Relaxed structures from a DFT study of Ge on Ir's site at the 1/2⟨110⟩ edge dislocation in Ir (Fm-3m)

They can include metastable forms and reference structures, such as a clean host or a free molecule. Learned potentials proposed many of the starting structures, and made any amorphous part.

The defect in the dipole's cell (GeIr743), relaxed in PBEsol with the first 502 atoms held:
744
Lattice="42.242 0 0 0.0701 26.5451 2.3458 0 0 9.383" pbc="T T T"
Ir 19.674 1.133 0.743
Ir 2.668 1.22 0.73
Ir 16.853 1.278 0.72
Ir 5.489 1.352 0.706
Ir 8.315 1.439 0.677
Ir 11.181 1.449 0.669
Ir 14.026 1.4 0.69
Ir 28.224 7.383 0.734
Ir 30.926 7.353 0.733
Ir 33.63 7.372 0.733
Ir 36.332 7.435 0.734
Ir 25.526 7.457 0.736
Ir 39.026 7.532 0.736
Ir 22.84 7.565 0.741
Ir 41.702 7.654 0.747
Ir 28.086 0.762 0.802
Ir 25.286 0.861 0.784
Ir 22.484 0.992 0.763
Ir 42.103 1.085 0.75
Ir 20.177 7.7 0.76
Ir 2.107 7.796 0.775
Ir 17.555 7.863 0.803
Ir 4.707 7.96 0.83
Ir 7.276 8.044 0.896
Ir 9.841 8.022 0.949
Ir 12.414 8.031 0.931
Ir 14.977 8.009 0.867
Ir 6.8 3.602 1.431
Ir 9.733 3.622 1.377
Ir 12.665 3.618 1.392
Ir 26.747 3.003 1.547
Ir 23.969 3.109 1.533
Ir 37.836 3.08 1.538
Ir 21.181 3.238 1.515
Ir 40.616 3.198 1.523
Ir 1.162 3.329 1.503
Ir 18.383 3.382 1.49
Ir 3.962 3.468 1.474
Ir 15.565 3.534 1.456
Ir 26.924 9.634 1.507
Ir 24.257 9.728 1.515
Ir 0.686 9.95 1.541
Ir 21.604 9.854 1.529
Ir 21.813 16.566 1.547
Ir 29.52 2.937 1.554
Ir 32.292 2.931 1.555
Ir 35.063 2.984 1.55
Ir 18.97 10.005 1.554
Ir 3.313 10.1 1.57
Ir 5.931 10.223 1.606
Ir 13.737 10.248 1.623
Ir 16.351 10.158 1.589
Ir 8.541 10.271 1.633
Ir 11.137 10.272 1.638
Ir 19.172 16.71 1.567
Ir 16.514 16.827 1.579
Ir 5.818 16.881 1.584
Ir 8.494 16.936 1.588
Ir 11.169 16.945 1.59
Ir 13.844 16.908 1.586
Ir 8.284 5.759 2.011
Ir 11.192 5.761 1.983
Ir 14.15 5.728 2.069
Ir 17.116 5.632 2.23
Ir 5.264 5.703 2.182
Ir 30.916 5.138 2.314
Ir 25.435 5.249 2.306
Ir 28.178 5.171 2.312
Ir 33.652 5.159 2.313
Ir 36.393 5.227 2.308
Ir 39.138 5.327 2.3
Ir 22.684 5.359 2.296
Ir 41.892 5.447 2.288
Ir 19.923 5.49 2.277
Ir 2.424 5.579 2.26
Ir 25.635 11.898 2.285
Ir 22.99 12.017 2.301
Ir 20.355 12.164 2.323
Ir 1.937 12.261 2.339
Ir 23.235 18.714 2.306
Ir 20.597 18.867 2.339
Ir 21.048 25.434 2.341
Ir 1.424 25.523 2.329
Ir 4.221 25.648 2.309
Ir 18.241 25.573 2.321
Ir 7.017 25.749 2.291
Ir 15.44 25.696 2.301
Ir 9.823 25.798 2.282
Ir 12.638 25.779 2.285
Ir 17.726 12.317 2.352
Ir 4.569 12.395 2.368
Ir 15.094 12.433 2.383
Ir 7.204 12.476 2.398
Ir 9.835 12.503 2.415
Ir 12.462 12.49 2.409
Ir 17.926 18.993 2.353
Ir 4.428 19.056 2.357
Ir 7.128 19.131 2.358
Ir 15.235 19.091 2.356
Ir 9.832 19.166 2.358
Ir 12.534 19.152 2.358
Ir 23.864 25.29 2.364
Ir 6.901 1.404 3.036
Ir 12.611 1.437 3.022
Ir 9.741 1.451 3.015
Ir 26.686 0.806 3.139
Ir 23.885 0.924 3.119
Ir 21.08 1.062 3.099
Ir 1.263 1.153 3.086
Ir 18.266 1.205 3.077
Ir 4.078 1.289 3.065
Ir 15.44 1.345 3.052
Ir 26.874 7.415 3.08
Ir 29.575 7.362 3.079
Ir 32.278 7.357 3.079
Ir 34.981 7.399 3.079
Ir 24.181 7.507 3.083
Ir 37.68 7.48 3.08
Ir 21.505 7.63 3.094
Ir 40.367 7.59 3.086
Ir 0.788 7.722 3.104
Ir 18.86 7.777 3.123
Ir 3.413 7.877 3.145
Ir 24.372 14.179 3.08
Ir 21.742 14.33 3.109
Ir 19.109 14.479 3.132
Ir 3.196 14.561 3.144
Ir 16.465 14.604 3.149
Ir 19.435 21.139 3.143
Ir 5.723 21.307 3.128
Ir 13.938 21.339 3.125
Ir 16.682 21.254 3.132
Ir 8.463 21.368 3.123
Ir 11.2 21.38 3.123
Ir 16.264 7.949 3.179
Ir 5.994 8.019 3.209
Ir 13.695 8.034 3.247
Ir 5.849 14.661 3.157
Ir 8.505 14.715 3.168
Ir 11.159 14.723 3.171
Ir 13.813 14.687 3.163
Ir 22.2 21.005 3.166
Ir 8.557 8.041 3.273
Ir 11.129 8.018 3.297
Ir 8.262 3.624 3.741
Ir 11.193 3.619 3.722
Ir 19.783 3.308 3.849
Ir 2.56 3.398 3.836
Ir 5.374 3.54 3.803
Ir 16.979 3.456 3.82
Ir 14.134 3.597 3.773
Ir 28.261 9.602 3.85
Ir 30.906 2.926 3.9
Ir 28.134 2.964 3.897
Ir 33.677 2.951 3.899
Ir 36.449 3.028 3.89
Ir 25.36 3.052 3.886
Ir 39.225 3.137 3.877
Ir 22.576 3.172 3.871
Ir 42.009 3.262 3.859
Ir 25.59 9.676 3.856
Ir 22.928 9.787 3.867
Ir 20.285 9.927 3.886
Ir 41.608 9.879 3.876
Ir 2.001 10.024 3.9
Ir 17.659 10.085 3.916
Ir 4.623 10.17 3.934
Ir 23.126 16.487 3.878
Ir 20.495 16.641 3.904
Ir 4.482 16.838 3.927
Ir 17.845 16.773 3.92
Ir 7.156 16.914 3.933
Ir 9.832 16.946 3.935
Ir 12.507 16.933 3.934
Ir 15.18 16.873 3.929
Ir 20.944 23.258 3.926
Ir 18.154 23.39 3.906
Ir 4.286 23.459 3.897
Ir 7.058 23.548 3.886
Ir 15.374 23.501 3.892
Ir 9.83 23.593 3.882
Ir 12.601 23.575 3.884
Ir 15.043 10.213 3.953
Ir 7.238 10.257 3.968
Ir 9.84 10.274 3.984
Ir 12.435 10.265 3.979
Ir 23.743 23.113 3.952
Ir 9.744 5.763 4.33
Ir 6.777 5.737 4.43
Ir 12.648 5.752 4.35
Ir 15.676 5.691 4.517
Ir 24.061 5.301 4.647
Ir 37.765 5.274 4.65
Ir 21.305 5.423 4.634
Ir 40.514 5.385 4.641
Ir 1.031 5.513 4.623
Ir 3.833 5.646 4.58
Ir 18.526 5.561 4.604
Ir 24.311 11.953 4.638
Ir 5.619 25.703 4.646
Ir 14.04 25.745 4.637
Ir 8.418 25.781 4.63
Ir 11.232 25.798 4.628
Ir 29.547 5.148 4.66
Ir 32.284 5.142 4.66
Ir 26.807 5.205 4.655
Ir 35.022 5.188 4.657
Ir 21.671 12.089 4.657
Ir 19.04 12.241 4.683
Ir 3.253 12.332 4.699
Ir 5.886 12.443 4.729
Ir 16.41 12.382 4.713
Ir 13.778 12.468 4.744
Ir 21.922 18.794 4.672
Ir 19.265 18.933 4.693
Ir 16.582 19.046 4.701
Ir 5.777 19.098 4.703
Ir 13.885 19.127 4.703
Ir 8.48 19.154 4.704
Ir 11.183 19.165 4.704
Ir 25.277 25.217 4.721
Ir 22.454 25.363 4.698
Ir 19.644 25.504 4.677
Ir 2.823 25.587 4.665
Ir 16.84 25.638 4.656
Ir 8.52 12.495 4.755
Ir 11.148 12.501 4.761
Ir 19.675 1.132 5.434
Ir 42.103 1.085 5.442
Ir 2.668 1.22 5.422
Ir 16.853 1.279 5.411
Ir 5.489 1.353 5.398
Ir 8.315 1.439 5.369
Ir 11.181 1.449 5.36
Ir 14.027 1.4 5.381
Ir 28.224 7.383 5.425
Ir 30.926 7.353 5.424
Ir 33.63 7.372 5.425
Ir 36.332 7.435 5.425
Ir 25.526 7.457 5.427
Ir 39.026 7.532 5.428
Ir 22.84 7.565 5.433
Ir 41.702 7.653 5.439
Ir 23.057 14.252 5.441
Ir 28.086 0.762 5.494
Ir 25.286 0.861 5.475
Ir 22.484 0.992 5.455
Ir 20.177 7.7 5.451
Ir 2.107 7.796 5.467
Ir 17.555 7.863 5.494
Ir 4.706 7.96 5.521
Ir 20.427 14.406 5.467
Ir 17.789 14.546 5.487
Ir 4.521 14.617 5.497
Ir 7.177 14.694 5.509
Ir 9.832 14.725 5.517
Ir 12.485 14.711 5.514
Ir 15.139 14.652 5.502
Ir 23.603 20.935 5.532
Ir 20.814 21.075 5.497
Ir 18.057 21.2 5.483
Ir 4.352 21.263 5.477
Ir 7.094 21.343 5.471
Ir 15.309 21.3 5.474
Ir 9.832 21.38 5.468
Ir 12.568 21.366 5.469
Ir 7.276 8.044 5.588
Ir 9.841 8.022 5.641
Ir 12.414 8.031 5.622
Ir 14.977 8.009 5.559
Ir 15.564 3.534 6.148
Ir 6.8 3.602 6.122
Ir 9.733 3.622 6.068
Ir 12.665 3.618 6.084
Ir 29.52 2.937 6.245
Ir 32.292 2.931 6.246
Ir 26.747 3.003 6.238
Ir 35.063 2.984 6.241
Ir 23.969 3.109 6.225
Ir 37.836 3.08 6.229
Ir 21.181 3.238 6.207
Ir 40.616 3.198 6.214
Ir 1.162 3.329 6.194
Ir 18.384 3.381 6.181
Ir 3.962 3.468 6.166
Ir 26.924 9.634 6.198
Ir 24.257 9.728 6.206
Ir 0.686 9.95 6.232
Ir 21.604 9.854 6.221
Ir 18.97 10.005 6.245
Ir 21.813 16.566 6.238
Ir 2.897 23.403 6.249
Ir 16.763 23.449 6.244
Ir 5.673 23.508 6.236
Ir 13.988 23.544 6.232
Ir 8.444 23.577 6.229
Ir 11.215 23.592 6.228
Ir 3.313 10.1 6.262
Ir 5.931 10.223 6.298
Ir 13.737 10.248 6.314
Ir 16.351 10.158 6.28
Ir 8.541 10.271 6.324
Ir 11.137 10.272 6.33
Ir 19.172 16.71 6.259
Ir 16.514 16.827 6.271
Ir 5.818 16.881 6.276
Ir 8.494 16.936 6.28
Ir 11.169 16.945 6.281
Ir 13.844 16.908 6.277
Ir 22.343 23.187 6.283
Ir 19.548 23.326 6.261
Ir 8.284 5.759 6.702
Ir 11.192 5.761 6.675
Ir 14.15 5.728 6.76
Ir 17.116 5.632 6.922
Ir 5.264 5.703 6.873
Ir 30.916 5.138 7.006
Ir 25.435 5.249 6.998
Ir 28.178 5.17 7.004
Ir 33.652 5.159 7.005
Ir 36.393 5.227 7
Ir 39.138 5.327 6.992
Ir 22.684 5.359 6.987
Ir 41.892 5.447 6.98
Ir 19.923 5.49 6.968
Ir 2.424 5.579 6.952
Ir 25.635 11.898 6.976
Ir 22.99 12.017 6.993
Ir 20.355 12.164 7.015
Ir 1.936 12.261 7.031
Ir 17.726 12.317 7.043
Ir 23.235 18.714 6.997
Ir 20.597 18.867 7.031
Ir 17.926 18.993 7.044
Ir 4.428 19.056 7.048
Ir 7.128 19.131 7.049
Ir 15.235 19.091 7.048
Ir 9.832 19.166 7.05
Ir 12.534 19.152 7.049
Ir 21.048 25.434 7.033
Ir 1.424 25.523 7.02
Ir 4.221 25.648 7.001
Ir 18.241 25.573 7.013
Ir 7.017 25.749 6.983
Ir 15.441 25.696 6.992
Ir 9.823 25.798 6.973
Ir 12.638 25.779 6.977
Ir 4.569 12.395 7.059
Ir 15.094 12.433 7.075
Ir 7.204 12.476 7.089
Ir 9.835 12.503 7.106
Ir 12.462 12.49 7.101
Ir 23.864 25.29 7.055
Ir 15.44 1.345 7.743
Ir 6.901 1.405 7.728
Ir 12.611 1.437 7.714
Ir 9.741 1.451 7.706
Ir 26.686 0.806 7.831
Ir 23.885 0.924 7.811
Ir 21.08 1.062 7.791
Ir 1.264 1.153 7.778
Ir 18.266 1.205 7.769
Ir 4.078 1.289 7.756
Ir 26.874 7.415 7.772
Ir 29.575 7.362 7.77
Ir 32.278 7.357 7.77
Ir 34.981 7.399 7.771
Ir 24.181 7.507 7.775
Ir 37.68 7.48 7.772
Ir 21.505 7.63 7.786
Ir 40.367 7.59 7.777
Ir 0.788 7.722 7.796
Ir 18.86 7.777 7.815
Ir 3.413 7.877 7.837
Ir 24.372 14.179 7.771
Ir 21.742 14.33 7.801
Ir 19.109 14.479 7.824
Ir 3.196 14.561 7.835
Ir 16.465 14.604 7.841
Ir 5.849 14.661 7.849
Ir 19.435 21.139 7.835
Ir 5.723 21.307 7.819
Ir 13.938 21.339 7.817
Ir 16.682 21.254 7.824
Ir 8.463 21.368 7.815
Ir 11.2 21.38 7.814
Ir 16.264 7.949 7.87
Ir 5.994 8.019 7.9
Ir 13.695 8.034 7.938
Ir 8.505 14.715 7.86
Ir 11.159 14.723 7.863
Ir 13.813 14.687 7.855
Ir 22.2 21.005 7.857
Ir 8.558 8.041 7.964
Ir 11.129 8.018 7.988
Ir 8.262 3.625 8.433
Ir 11.194 3.619 8.413
Ir 19.783 3.308 8.541
Ir 2.56 3.398 8.527
Ir 5.374 3.54 8.494
Ir 16.979 3.456 8.511
Ir 14.134 3.597 8.465
Ir 28.261 9.602 8.542
Ir 25.59 9.676 8.547
Ir 30.906 2.926 8.592
Ir 28.134 2.964 8.589
Ir 33.677 2.951 8.591
Ir 36.449 3.028 8.582
Ir 25.359 3.052 8.578
Ir 39.225 3.137 8.568
Ir 22.576 3.172 8.562
Ir 42.009 3.262 8.551
Ir 22.928 9.787 8.558
Ir 20.285 9.927 8.577
Ir 41.608 9.879 8.567
Ir 2.001 10.024 8.591
Ir 17.659 10.085 8.608
Ir 4.623 10.17 8.625
Ir 15.043 10.213 8.644
Ir 23.126 16.487 8.569
Ir 20.495 16.641 8.596
Ir 4.482 16.838 8.619
Ir 17.845 16.773 8.612
Ir 7.156 16.914 8.624
Ir 9.832 16.946 8.627
Ir 12.507 16.933 8.625
Ir 15.18 16.873 8.62
Ir 23.743 23.113 8.644
Ir 20.944 23.258 8.617
Ir 18.154 23.39 8.598
Ir 4.286 23.459 8.588
Ir 7.058 23.548 8.577
Ir 15.374 23.501 8.583
Ir 9.83 23.593 8.574
Ir 12.601 23.575 8.575
Ir 7.238 10.257 8.659
Ir 9.84 10.274 8.675
Ir 12.435 10.265 8.671
Ir 9.744 5.764 9.022
Ir 12.648 5.752 9.041
Ir 6.776 5.737 9.122
Ir 15.676 5.691 9.209
Ir 26.807 5.205 9.347
Ir 35.022 5.188 9.348
Ir 24.061 5.301 9.339
Ir 37.765 5.274 9.342
Ir 21.305 5.423 9.326
Ir 40.515 5.385 9.332
Ir 1.031 5.513 9.315
Ir 3.833 5.646 9.271
Ir 18.526 5.561 9.295
Ir 24.311 11.953 9.33
Ir 21.671 12.089 9.349
Ir 16.84 25.638 9.348
Ir 5.619 25.703 9.337
Ir 14.04 25.745 9.329
Ir 8.418 25.781 9.322
Ir 11.232 25.798 9.319
Ir 29.547 5.148 9.351
Ir 32.284 5.142 9.352
Ir 19.04 12.241 9.374
Ir 3.253 12.332 9.39
Ir 5.886 12.443 9.421
Ir 16.41 12.382 9.404
Ir 8.52 12.495 9.446
Ir 13.777 12.468 9.436
Ir 21.922 18.794 9.363
Ir 19.265 18.933 9.385
Ir 16.582 19.046 9.392
Ir 5.777 19.098 9.395
Ir 13.885 19.127 9.395
Ir 8.48 19.154 9.395
Ir 11.183 19.165 9.395
Ir 25.277 25.217 9.413
Ir 22.454 25.363 9.389
Ir 19.644 25.504 9.369
Ir 2.823 25.587 9.356
Ir 11.148 12.501 9.452
Ir 23.057 14.252 10.132
Ir 20.427 14.406 10.159
Ir 17.789 14.546 10.179
Ir 4.521 14.617 10.188
Ir 7.177 14.694 10.201
Ir 9.832 14.725 10.209
Ir 12.485 14.711 10.206
Ir 15.139 14.652 10.194
Ir 23.603 20.935 10.224
Ir 20.814 21.075 10.189
Ir 18.057 21.2 10.175
Ir 4.352 21.263 10.168
Ir 7.094 21.343 10.162
Ir 15.309 21.3 10.166
Ir 9.832 21.38 10.16
Ir 12.568 21.366 10.161
Ir 2.897 23.403 10.941
Ir 16.763 23.449 10.936
Ir 5.673 23.508 10.928
Ir 13.988 23.544 10.924
Ir 8.444 23.577 10.92
Ir 11.215 23.592 10.92
Ir 22.343 23.187 10.975
Ir 19.548 23.326 10.952
Ir 30.899 0.719 0.808
Ir 33.707 0.746 0.804
Ir 36.506 0.831 0.787
Ir 39.297 0.95 0.767
Ir 29.67 16.259 1.449
Ir 32.274 16.26 1.45
Ir 29.598 9.583 1.502
Ir 32.273 9.575 1.501
Ir 34.949 9.615 1.505
Ir 37.622 9.695 1.511
Ir 40.284 9.811 1.522
Ir 27.058 16.294 1.475
Ir 34.869 16.261 1.488
Ir 24.44 16.41 1.513
Ir 37.476 16.361 1.513
Ir 40.097 16.523 1.544
Ir 0.493 16.664 1.567
Ir 3.148 16.787 1.578
Ir 30.983 18.509 2.121
Ir 33.58 18.506 2.113
Ir 25.83 18.547 2.243
Ir 28.4 18.484 2.17
Ir 28.29 11.825 2.271
Ir 30.943 11.797 2.263
Ir 33.596 11.808 2.268
Ir 36.255 11.865 2.283
Ir 38.905 11.976 2.297
Ir 41.545 12.114 2.316
Ir 36.141 18.467 2.319
Ir 38.689 18.669 2.313
Ir 41.317 18.821 2.349
Ir 40.861 25.389 2.347
Ir 1.741 18.95 2.356
Ir 29.511 25.087 2.421
Ir 32.393 25.065 2.413
Ir 35.22 25.123 2.397
Ir 26.687 25.156 2.389
Ir 38.04 25.241 2.363
Ir 29.639 14.028 3.023
Ir 32.267 14.023 3.023
Ir 27.006 14.074 3.046
Ir 35.107 0.781 3.142
Ir 37.901 0.888 3.124
Ir 40.699 1.017 3.104
Ir 34.898 14.039 3.052
Ir 37.531 14.137 3.078
Ir 40.164 14.282 3.105
Ir 0.555 14.429 3.126
Ir 0.228 21.095 3.147
Ir 2.978 21.212 3.136
Ir 29.488 0.736 3.152
Ir 32.303 0.728 3.153
Ir 36.866 20.823 3.239
Ir 25.015 20.865 3.218
Ir 39.705 20.96 3.172
Ir 28.015 20.782 3.387
Ir 30.925 20.764 3.441
Ir 33.855 20.767 3.408
Ir 30.935 9.574 3.846
Ir 33.611 9.589 3.849
Ir 25.747 16.341 3.839
Ir 28.362 16.266 3.805
Ir 30.963 16.253 3.793
Ir 33.557 16.255 3.809
Ir 36.286 9.649 3.854
Ir 38.955 9.751 3.861
Ir 36.169 16.294 3.853
Ir 38.788 16.438 3.879
Ir 41.414 16.593 3.905
Ir 1.819 16.728 3.92
Ir 40.962 23.213 3.93
Ir 1.507 23.343 3.912
Ir 32.398 22.9 4.042
Ir 35.33 22.925 3.998
Ir 26.569 22.962 3.986
Ir 38.165 23.069 3.956
Ir 29.474 22.908 4.054
Ir 29.677 18.498 4.478
Ir 32.254 18.512 4.45
Ir 34.822 18.477 4.544
Ir 29.616 11.804 4.612
Ir 32.268 11.796 4.61
Ir 34.926 11.838 4.618
Ir 26.963 11.856 4.623
Ir 37.581 11.915 4.636
Ir 27.114 18.498 4.552
Ir 24.537 18.626 4.622
Ir 37.392 18.581 4.632
Ir 40.226 12.043 4.653
Ir 0.62 12.188 4.673
Ir 39.994 18.748 4.682
Ir 0.402 18.888 4.696
Ir 3.082 19.006 4.703
Ir 36.636 25.181 4.723
Ir 39.455 25.319 4.703
Ir 42.264 25.457 4.683
Ir 28.098 25.109 4.752
Ir 30.955 25.074 4.766
Ir 33.808 25.085 4.757
Ir 28.323 14.044 5.379
Ir 30.951 14.022 5.364
Ir 33.579 14.029 5.38
Ir 25.688 14.119 5.409
Ir 36.217 14.083 5.413
Ir 38.849 14.209 5.437
Ir 30.893 0.725 5.501
Ir 33.708 0.747 5.495
Ir 36.503 0.831 5.479
Ir 39.299 0.952 5.46
Ir 41.48 14.357 5.463
Ir 1.875 14.498 5.482
Ir 38.304 20.892 5.536
Ir 41.091 21.03 5.503
Ir 1.602 21.155 5.489
Ir 26.483 20.814 5.637
Ir 35.328 20.791 5.701
Ir 29.493 20.765 5.783
Ir 32.378 20.767 5.768
Ir 32.254 16.241 6.148
Ir 29.661 16.255 6.143
Ir 29.599 9.585 6.194
Ir 32.272 9.575 6.192
Ir 34.949 9.616 6.196
Ir 37.623 9.695 6.203
Ir 40.283 9.814 6.214
Ir 27.054 16.294 6.166
Ir 34.858 16.27 6.17
Ir 24.438 16.409 6.205
Ir 37.476 16.365 6.212
Ir 40.094 16.522 6.243
Ir 0.491 16.664 6.259
Ir 3.148 16.787 6.27
Ir 25.15 23.038 6.313
Ir 36.745 22.988 6.318
Ir 39.562 23.143 6.288
Ir 0.114 23.28 6.267
Ir 28.003 22.914 6.365
Ir 30.94 22.911 6.4
Ir 33.858 22.909 6.381
Ir 30.967 18.504 6.802
Ir 33.519 18.488 6.785
Ir 25.826 18.548 6.935
Ir 28.393 18.487 6.86
Ir 36.074 18.506 6.935
Ir 28.29 11.826 6.963
Ir 30.946 11.804 6.957
Ir 33.598 11.806 6.959
Ir 36.253 11.861 6.975
Ir 38.902 11.985 6.991
Ir 41.544 12.116 7.008
Ir 38.659 18.675 7.006
Ir 41.307 18.821 7.033
Ir 1.735 18.95 7.047
Ir 40.861 25.389 7.039
Ir 29.517 25.083 7.105
Ir 32.385 25.08 7.113
Ir 35.226 25.122 7.084
Ir 26.687 25.156 7.081
Ir 38.044 25.247 7.059
Ir 29.638 14.03 7.717
Ir 32.264 14.017 7.716
Ir 27.006 14.076 7.738
Ir 34.896 14.053 7.738
Ir 29.485 0.739 7.846
Ir 32.306 0.725 7.844
Ir 35.107 0.781 7.835
Ir 37.9 0.888 7.814
Ir 40.701 1.018 7.797
Ir 37.533 14.132 7.767
Ir 40.163 14.286 7.798
Ir 0.554 14.43 7.818
Ir 0.225 21.094 7.84
Ir 2.98 21.212 7.828
Ir 36.925 20.822 7.898
Ir 25.014 20.866 7.91
Ir 39.704 20.96 7.866
Ir 28.009 20.785 8.076
Ir 30.942 20.761 8.132
Ir 33.753 20.781 8.097
Ir 30.935 9.574 8.537
Ir 33.611 9.589 8.54
Ir 36.286 9.649 8.546
Ir 25.748 16.344 8.532
Ir 28.363 16.265 8.497
Ir 30.968 16.257 8.485
Ir 33.568 16.253 8.5
Ir 36.165 16.281 8.538
Ir 38.955 9.75 8.552
Ir 38.776 16.453 8.573
Ir 41.411 16.594 8.596
Ir 1.817 16.73 8.611
Ir 40.959 23.213 8.623
Ir 1.506 23.342 8.603
Ir 29.483 22.907 8.735
Ir 35.325 22.905 8.685
Ir 26.564 22.963 8.678
Ir 38.156 23.073 8.654
Ir 32.36 22.927 8.765
Ir 27.128 18.5 9.241
Ir 29.696 18.494 9.17
Ir 32.3 18.517 9.159
Ge 34.802 18.565 9.175
Ir 29.617 11.806 9.304
Ir 32.271 11.796 9.303
Ir 34.926 11.836 9.312
Ir 26.963 11.857 9.315
Ir 37.581 11.914 9.328
Ir 40.227 12.041 9.344
Ir 24.542 18.628 9.314
Ir 37.303 18.598 9.342
Ir 0.621 12.187 9.364
Ir 39.968 18.751 9.371
Ir 0.383 18.888 9.389
Ir 3.075 19.006 9.395
Ir 28.1 25.107 9.441
Ir 33.817 25.084 9.444
Ir 36.631 25.177 9.414
Ir 39.458 25.321 9.395
Ir 42.264 25.457 9.375
Ir 30.941 25.084 9.465
Ir 28.325 14.047 10.071
Ir 30.955 14.025 10.057
Ir 33.581 14.027 10.071
Ir 25.689 14.12 10.1
Ir 36.214 14.085 10.099
Ir 38.847 14.207 10.126
Ir 41.478 14.357 10.154
Ir 1.874 14.498 10.173
Ir 38.307 20.892 10.235
Ir 41.089 21.029 10.193
Ir 1.603 21.154 10.178
Ir 35.405 20.726 10.341
Ir 26.486 20.814 10.33
Ir 29.483 20.761 10.465
Ir 32.359 20.778 10.481
Ir 25.151 23.037 11.005
Ir 36.744 22.987 11.009
Ir 39.564 23.142 10.981
Ir 0.115 23.28 10.958
Ir 28.01 22.915 11.053
Ir 30.906 22.911 11.102
Ir 33.901 22.881 11.053
